Relaxed structures: Pn-3m SiC2N4(100) on F-43m YNiSb(110)

2 cells of SiC2N4(100) on 3 of YNiSb(110), with [010] along [001]; the film is strained by +0.8% and −4.9% in the plane and +4.4% along its normal. The learned potential PET-MAD placed the film on the substrate, for up to three pairs of terminations. DFT then relaxed up to 6 Å on each side of the interface, with the rest of the substrate held and the rest of the film rigid, and the same atoms of each slab alone.

The interface (24 C, 48 N, 30 Ni, 30 Sb, 12 Si and 30 Y atoms), relaxed in r2SCAN+rVV10:
174
Lattice="0 6.312 0 -13.3898 0 0 0 0 56" pbc="T T F"
Sb -11.158 0.065 7.487
Sb -6.695 0.065 7.487
Sb -2.231 0.065 7.487
Y -11.161 3.201 7.548
Y -6.698 3.201 7.548
Y -2.234 3.201 7.548
Ni -8.93 1.512 7.739
Ni -4.467 1.512 7.739
Ni -0.003 1.512 7.739
Sb -8.929 3.168 9.774
Sb -4.465 3.168 9.774
Sb -0.002 3.168 9.774
Ni -11.158 4.711 9.79
Ni -6.695 4.711 9.79
Ni -2.232 4.711 9.79
Y -8.926 6.306 9.797
Y -4.463 6.306 9.797
Y 0 6.306 9.797
Sb -11.158 0 12.023
Sb -6.695 0 12.023
Sb -2.232 0 12.023
Ni -8.927 1.578 12.023
Ni -4.463 1.578 12.023
Ni 0 1.578 12.023
Y -11.158 3.156 12.023
Y -6.695 3.156 12.023
Y -2.232 3.156 12.023
Y -8.927 0 14.255
Y -4.463 0 14.255
Y 0 0 14.255
Sb -8.927 3.156 14.255
Sb -4.463 3.156 14.255
Sb 0 3.156 14.255
Ni -11.158 4.734 14.255
Ni -6.695 4.734 14.255
Ni -2.232 4.734 14.255
Sb -11.158 0 16.486
Sb -6.695 0 16.486
Sb -2.232 0 16.486
Ni -8.927 1.578 16.486
Ni -4.463 1.578 16.486
Ni 0 1.578 16.486
Y -11.158 3.156 16.486
Y -6.695 3.156 16.486
Y -2.232 3.156 16.486
Y -8.927 0 18.718
Y -4.463 0 18.718
Y 0 0 18.718
Sb -8.927 3.156 18.718
Sb -4.463 3.156 18.718
Sb 0 3.156 18.718
Ni -11.158 4.734 18.718
Ni -6.695 4.734 18.718
Ni -2.232 4.734 18.718
Sb -11.158 0 20.95
Sb -6.695 0 20.95
Sb -2.232 0 20.95
Ni -8.927 1.578 20.95
Ni -4.463 1.578 20.95
Ni 0 1.578 20.95
Y -11.158 3.156 20.95
Y -6.695 3.156 20.95
Y -2.232 3.156 20.95
Y -4.481 0.01 23.204
Sb -8.955 3.127 23.172
Sb -13.371 3.151 23.166
Sb -4.496 3.152 23.182
Ni -11.166 4.725 23.193
Ni -6.701 4.709 23.18
Ni -2.258 4.738 23.155
Y -8.922 6.284 23.182
Y -0.024 6.301 23.177
Y -2.241 3.128 25.311
Sb -11.166 0.014 25.412
Ni -8.971 1.466 25.443
Ni -13.377 1.559 25.362
Y -6.779 3.055 25.382
Sb -6.696 6.234 25.449
Sb -2.295 6.298 25.438
Y -11.145 3.18 25.465
Ni -4.498 1.498 25.552
Sb -4.45 3.327 27.482
Ni -6.671 4.64 27.521
Ni -2.218 4.733 27.549
Y -0.005 0.012 27.593
Sb -0.165 3.075 27.564
Sb -8.956 3.028 27.703
Y -8.95 6.236 27.73
Ni -11.302 4.418 27.987
Y -4.724 0.189 28.173
N -7.076 5.927 29.028
N -2.643 6.049 29.054
C -1.579 5.468 29.327
C -6.497 4.897 29.479
Si -12.589 4.233 29.805
Si -4.765 3.066 30.042
N -11.066 5.143 30.015
N -0.451 5.415 29.95
N -5.348 1.465 30.433
N -5.912 4.287 30.427
C -10.251 5.365 30.908
N -3.392 3.375 31.024
C -6.383 1.29 31.082
N -12.667 3.069 31.054
C -0.043 2.189 31.413
C -3.071 4.448 31.505
N -7.408 1.157 31.685
N -9.414 5.58 31.747
N -0.747 1.294 31.787
N -2.759 5.508 31.976
Si -8.41 0.249 32.718
Si -1.705 0.271 32.732
N -9.408 1.314 33.585
N -2.714 1.314 33.585
N -7.345 5.556 33.583
N -0.65 5.556 33.583
C -10.079 1.946 34.375
C -3.384 1.946 34.375
C -6.699 4.973 34.393
C -0.004 4.973 34.393
N -10.74 2.477 35.214
N -4.045 2.477 35.214
N -12.736 4.429 35.257
N -6.041 4.429 35.257
Si -11.732 3.433 36.18
Si -5.037 3.433 36.18
N -12.718 2.472 37.155
N -6.023 2.472 37.155
N -10.748 4.397 37.151
N -4.053 4.397 37.151
C -6.715 1.861 37.914
C -0.02 1.861 37.914
C -10.06 5.02 37.905
C -3.365 5.02 37.905
N -7.412 1.245 38.659
N -0.718 1.245 38.659
N -9.366 5.629 38.661
N -2.671 5.629 38.661
Si -8.38 0.273 39.634
Si -1.685 0.273 39.634
N -9.408 1.314 40.515
N -2.714 1.314 40.515
N -7.345 5.556 40.513
N -0.65 5.556 40.513
C -10.079 1.946 41.305
C -3.384 1.946 41.305
C -6.699 4.973 41.323
C -0.004 4.973 41.323
N -10.74 2.477 42.145
N -4.045 2.477 42.145
N -12.736 4.429 42.187
N -6.041 4.429 42.187
Si -11.673 3.507 43.063
Si -4.978 3.507 43.063
N -10.617 4.508 43.931
N -3.922 4.508 43.931
N -12.537 2.526 44.15
N -5.842 2.526 44.15
C -10.145 5.506 44.378
C -3.45 5.506 44.378
C -6.879 2.388 44.728
C -0.184 2.388 44.728
N -9.544 0.176 44.78
N -2.849 0.176 44.78
N -7.913 2.252 45.344
N -1.218 2.252 45.344
Si -9.403 1.597 45.617
Si -2.708 1.597 45.617
N -10.468 2.125 46.645
N -3.773 2.125 46.645
C -11.059 2.825 47.559
C -4.364 2.825 47.559
N -11.623 3.406 48.415
N -4.928 3.406 48.415

The strained slab of Pn-3m SiC2N4(100) alone (24 C, 48 N and 12 Si atoms), relaxed in r2SCAN+rVV10:
84
Lattice="0 6.312 0 -13.3898 0 0 0 0 33.6" pbc="T T F"
N -0.745 0.991 7.329
C -0.666 6.199 7.704
N -5.83 1.542 7.913
C -5.93 0.359 7.98
N -6.098 5.409 8.114
N -0.65 4.983 8.174
Si -5.832 3.901 8.677
Si -12.815 4.193 8.83
N -11.249 4.731 8.91
N -4.284 3.638 9.313
C -10.347 5.273 9.508
N -12.986 2.793 9.682
N -7.095 3.368 9.654
C -3.633 4.561 9.784
N -9.411 5.796 10.043
C -0.381 1.952 10.083
C -7.312 2.33 10.245
N -2.99 5.449 10.261
N -1.05 1.1 10.574
N -7.533 1.346 10.901
Si -2.126 0.067 11.351
Si -8.678 0.2 11.384
N -9.904 1.038 12.213
N -3.209 1.038 12.213
N -7.84 5.281 12.21
N -1.145 5.281 12.21
C -10.574 1.67 13.002
C -3.879 1.67 13.002
C -7.194 4.697 13.02
C -0.5 4.697 13.02
N -11.236 2.201 13.842
N -4.541 2.201 13.842
N -13.231 4.154 13.884
N -6.536 4.154 13.884
Si -12.228 3.158 14.807
Si -5.533 3.158 14.807
N -13.213 2.196 15.783
N -6.518 2.196 15.783
N -11.243 4.122 15.778
N -4.548 4.122 15.778
C -7.211 1.585 16.542
C -0.516 1.585 16.542
C -10.556 4.744 16.533
C -3.861 4.744 16.533
N -7.908 0.97 17.287
N -1.213 0.97 17.287
N -9.861 5.353 17.288
N -3.167 5.353 17.288
Si -8.876 6.309 18.262
Si -2.181 6.309 18.262
N -9.904 1.038 19.143
N -3.209 1.038 19.143
N -7.84 5.281 19.141
N -1.145 5.281 19.141
C -10.574 1.67 19.933
C -3.879 1.67 19.933
C -7.194 4.697 19.951
C -0.5 4.697 19.951
N -11.236 2.201 20.772
N -4.541 2.201 20.772
N -13.231 4.154 20.815
N -6.536 4.154 20.815
Si -12.168 3.231 21.691
Si -5.473 3.231 21.691
N -11.113 4.232 22.558
N -4.418 4.232 22.558
N -13.032 2.25 22.777
N -6.337 2.25 22.777
C -10.64 5.23 23.006
C -3.946 5.23 23.006
C -7.375 2.112 23.355
C -0.68 2.112 23.355
N -10.039 6.212 23.408
N -3.344 6.212 23.408
N -8.409 1.977 23.972
N -1.714 1.977 23.972
Si -9.898 1.322 24.245
Si -3.204 1.322 24.245
N -10.963 1.849 25.273
N -4.268 1.849 25.273
C -11.554 2.549 26.187
C -4.859 2.549 26.187
N -12.118 3.13 27.043
N -5.423 3.13 27.043
